Relaxed structures: Zr2Nb2Pd

Films of Zr2Nb2Pd with (101) faces were cut to different thicknesses. Each has the bulk's composition, and bare surfaces. Indices refer to the conventional cell of the ordered crystal (I4/mmm). The in-plane lattice was held at the bulk's, and all atoms relaxed.

Zr2Nb2Pd (I4/mmm), relaxed in PBEsol (Quantum ESPRESSO):
{"group": "I4/mmm", "cell": {"a": 3.333, "c": 16.623}, "sites": [["Nb", "4e", 0, 0, 0.205], ["Pd", "2a", 0, 0, 0], ["Zr", "4e", 0, 0, 0.4004]]}

The (101) surface of Zr2Nb2Pd (I4/mmm), 6.5 Å film, relaxed in r2SCAN (VASP):
10
Lattice="3.3676 0 0 -1.6838 8.5634 0 0 0 18.8859" pbc="T T F"
Zr 1.684 1.19 6.721
Nb 1.684 4.221 7.143
Pd 1.684 8.073 8.066
Nb 0 2.64 8.523
Zr 0 5.927 8.835
Zr 1.684 0.65 10.051
Nb 1.684 3.937 10.363
Pd 1.684 7.068 10.82
Nb 0 2.356 11.743
Zr 0 5.388 12.165

The (101) surface of Zr2Nb2Pd (I4/mmm), 6.5 Å film, relaxed in PBEsol (Quantum ESPRESSO):
10
Lattice="3.3332 0 0 -1.6666 8.477 0 0 0 18.8859" pbc="T T F"
Zr 1.667 1.226 6.74
Nb 1.667 4.185 7.148
Pd 1.667 8.005 8.082
Nb 0 2.618 8.547
Zr 0 5.871 8.83
Zr 1.667 0.64 10.056
Nb 1.667 3.893 10.339
Pd 1.667 6.983 10.804
Nb 0 2.326 11.738
Zr 0 5.285 12.146

The (101) surface of Zr2Nb2Pd (I4/mmm), 9.8 Å film, relaxed in r2SCAN (VASP):
15
Lattice="3.3676 0 0 -1.6838 8.5634 0 0 0 22.1542" pbc="T T F"
Zr 1.684 1.33 6.677
Nb 1.684 4.466 7.227
Pd 1.684 8.034 7.894
Nb 0 2.719 8.459
Zr 0 5.977 8.989
Zr 1.684 0.625 9.835
Nb 1.684 3.89 10.328
Pd 1.684 7.239 11.077
Nb 0 2.025 11.826
Zr 0 5.29 12.319
Zr 0 8.502 13.165
Nb 1.684 3.196 13.696
Pd 1.684 6.444 14.26
Nb 0 1.449 14.928
Zr 0 4.585 15.477

The (101) surface of Zr2Nb2Pd (I4/mmm), 9.8 Å film, relaxed in PBEsol (Quantum ESPRESSO):
15
Lattice="3.3332 0 0 -1.6666 8.477 0 0 0 22.1542" pbc="T T F"
Zr 1.667 1.362 6.707
Nb 1.667 4.446 7.26
Pd 1.667 7.953 7.898
Nb 0 2.7 8.498
Zr 0 5.923 9.023
Zr 1.667 0.625 9.827
Nb 1.667 3.855 10.347
Pd 1.667 7.166 11.077
Nb 0 2.001 11.807
Zr 0 5.231 12.327
Zr 0 8.41 13.132
Nb 1.667 3.156 13.657
Pd 1.667 6.38 14.256
Nb 0 1.41 14.895
Zr 0 4.494 15.447

The (101) surface of Zr2Nb2Pd (I4/mmm), 13.1 Å film, relaxed in r2SCAN (VASP):
20
Lattice="3.3676 0 0 -1.6838 8.5634 0 0 0 25.4226" pbc="T T F"
Zr 1.684 1.328 6.64
Nb 1.684 4.478 7.235
Pd 1.684 8.047 7.875
Nb 0 2.745 8.412
Zr 0 6.003 9.001
Zr 1.684 0.663 9.813
Nb 1.684 3.919 10.325
Pd 1.684 7.23 11.095
Nb 0 2.067 11.789
Zr 0 5.278 12.342
Zr 0 8.538 13.081
Nb 1.684 3.186 13.633
Pd 1.684 6.586 14.327
Nb 0 1.334 15.098
Zr 0 4.59 15.61
Zr 0 7.814 16.421
Nb 1.684 2.508 17.011
Pd 1.684 5.77 17.547
Nb 0 0.775 18.187
Zr 0 3.925 18.783

The (101) surface of Zr2Nb2Pd (I4/mmm), 13.1 Å film, relaxed in PBEsol (Quantum ESPRESSO):
20
Lattice="3.3332 0 0 -1.6666 8.477 0 0 0 25.4226" pbc="T T F"
Zr 1.667 1.342 6.698
Nb 1.667 4.446 7.294
Pd 1.667 7.952 7.904
Nb 0 2.715 8.475
Zr 0 5.942 9.053
Zr 1.667 0.65 9.83
Nb 1.667 3.873 10.366
Pd 1.667 7.15 11.116
Nb 0 2.039 11.796
Zr 0 5.225 12.357
Zr 0 8.452 13.065
Nb 1.667 3.161 13.626
Pd 1.667 6.528 14.307
Nb 0 1.327 15.057
Zr 0 4.55 15.592
Zr 0 7.735 16.369
Nb 1.667 2.486 16.948
Pd 1.667 5.725 17.518
Nb 0 0.755 18.129
Zr 0 3.858 18.725
